Relaxed crystal structures

ZrTi3B8 (P6/mmm), relaxed in r2SCAN:
{"group": "P6/mmm", "cell": {"a": 3.06, "c": 13.241}, "sites": [["Zr", "1a", 0, 0, 0], ["Ti", "2e", 0, 0, 0.258], ["Ti", "1b", 0, 0, 0.5], ["B", "4h", "1/3", "2/3", 0.1376], ["B", "4h", "1/3", "2/3", 0.379]]}

ScZrVB6 (P-6m2), relaxed in r2SCAN:
{"group": "P-6m2", "cell": {"a": 5.349, "c": 3.398}, "sites": [["Zr", "1a", 0, 0, 0], ["V", "1c", "1/3", "2/3", 0], ["Sc", "1e", "2/3", "1/3", 0], ["B", "6m", 0.3351, 0.9945, 0.5]]}

ZrNbBeB3 (P3m1), relaxed in r2SCAN:
{"group": "P3m1", "cell": {"a": 3.224, "c": 6.801}, "sites": [["Zr", "1a", 0, 0, 0], ["Nb", "1a", 0, 0, 0.4953], ["B", "1b", "1/3", "2/3", 0.2555], ["B", "1c", "2/3", "1/3", 0.2563], ["Be", "1b", "1/3", "2/3", 0.7357], ["B", "1c", "2/3", "1/3", 0.7325]]}

Zr2NbBeB5 (P3m1), relaxed in r2SCAN:
{"group": "P3m1", "cell": {"a": 3.206, "c": 10.346}, "sites": [["Zr", "1a", 0, 0, 0], ["Zr", "1a", 0, 0, 0.3422], ["Nb", "1a", 0, 0, 0.6678], ["B", "1b", "1/3", "2/3", 0.1695], ["B", "1c", "2/3", "1/3", 0.1705], ["B", "1b", "1/3", "2/3", 0.5108], ["B", "1c", "2/3", "1/3", 0.511], ["Be", "1b", "1/3", "2/3", 0.8265], ["B", "1c", "2/3", "1/3", 0.8243]]}

Zr2TaBeB5 (P3m1), relaxed in r2SCAN:
{"group": "P3m1", "cell": {"a": 3.198, "c": 10.336}, "sites": [["Zr", "1a", 0, 0, 0], ["Zr", "1a", 0, 0, 0.3427], ["Ta", "1a", 0, 0, 0.6685], ["B", "1b", "1/3", "2/3", 0.1699], ["B", "1c", "2/3", "1/3", 0.1707], ["B", "1b", "1/3", "2/3", 0.5123], ["B", "1c", "2/3", "1/3", 0.5122], ["Be", "1b", "1/3", "2/3", 0.8266], ["B", "1c", "2/3", "1/3", 0.8228]]}

Zr3VBeB7 (P3m1), relaxed in r2SCAN:
{"group": "P3m1", "cell": {"a": 3.167, "c": 13.63}, "sites": [["Zr", "1a", 0, 0, 0], ["Zr", "1a", 0, 0, 0.261], ["Zr", "1a", 0, 0, 0.522], ["V", "1a", 0, 0, 0.7579], ["B", "1b", "1/3", "2/3", 0.1296], ["B", "1c", "2/3", "1/3", 0.1302], ["B", "1b", "1/3", "2/3", 0.3909], ["B", "1c", "2/3", "1/3", 0.3911], ["B", "1b", "1/3", "2/3", 0.652], ["B", "1c", "2/3", "1/3", 0.6514], ["Be", "1b", "1/3", "2/3", 0.8657], ["B", "1c", "2/3", "1/3", 0.8658]]}

Y6ZrN7 (R-3), relaxed in r2SCAN:
{"group": "R-3", "cell": {"a": 9.053, "c": 8.384}, "sites": [["Zr", "3a", 0, 0, 0], ["Y", "18f", 0.1432, 0.4284, -0.0008], ["N", "3b", 0, 0, 0.5], ["N", "18f", 0.1826, 0.2285, 0.1599]]}

Zr3TiNbBeB9 (P3m1), relaxed in r2SCAN:
{"group": "P3m1", "cell": {"a": 3.162, "c": 17.142}, "sites": [["Zr", "1a", 0, 0, 0], ["Zr", "1a", 0, 0, 0.2076], ["Zr", "1a", 0, 0, 0.4148], ["Ti", "1a", 0, 0, 0.6112], ["Nb", "1a", 0, 0, 0.798], ["B", "1b", "1/3", "2/3", 0.1032], ["B", "1c", "2/3", "1/3", 0.1036], ["B", "1b", "1/3", "2/3", 0.311], ["B", "1c", "2/3", "1/3", 0.3111], ["B", "1b", "1/3", "2/3", 0.5187], ["B", "1c", "2/3", "1/3", 0.5189], ["B", "1b", "1/3", "2/3", 0.7019], ["B", "1c", "2/3", "1/3", 0.7021], ["Be", "1b", "1/3", "2/3", 0.8945], ["B", "1c", "2/3", "1/3", 0.8929]]}

Zr2NbBeB5 (P3m1), relaxed in r2SCAN:
{"group": "P3m1", "cell": {"a": 3.205, "c": 20.691}, "sites": [["Zr", "1a", 0, 0, 0], ["Zr", "1a", 0, 0, 0.1709], ["Zr", "1a", 0, 0, 0.3412], ["Zr", "1a", 0, 0, 0.512], ["Nb", "1a", 0, 0, 0.6749], ["Nb", "1a", 0, 0, 0.8338], ["B", "1b", "1/3", "2/3", 0.0848], ["B", "1c", "2/3", "1/3", 0.0853], ["B", "1b", "1/3", "2/3", 0.2557], ["B", "1c", "2/3", "1/3", 0.2559], ["B", "1b", "1/3", "2/3", 0.4262], ["B", "1c", "2/3", "1/3", 0.4264], ["B", "1b", "1/3", "2/3", 0.5963], ["B", "1c", "2/3", "1/3", 0.5967], ["Be", "1b", "1/3", "2/3", 0.7548], ["B", "1c", "2/3", "1/3", 0.7542], ["Be", "1b", "1/3", "2/3", 0.9127], ["B", "1c", "2/3", "1/3", 0.9119]]}

Zr2NbBeB5 (Amm2), relaxed in r2SCAN:
{"group": "Amm2", "cell": {"a": 3.447, "b": 9.622, "c": 5.56}, "sites": [["Nb", "2a", 0, 0, 0], ["Zr", "4d", 0, 0.3322, 0.0028], ["Be", "2b", 0.5, 0, 0.3313], ["B", "2b", 0.5, 0, 0.6863], ["B", "4e", 0.5, 0.1717, 0.1607], ["B", "4e", 0.5, 0.1655, 0.8375]]}
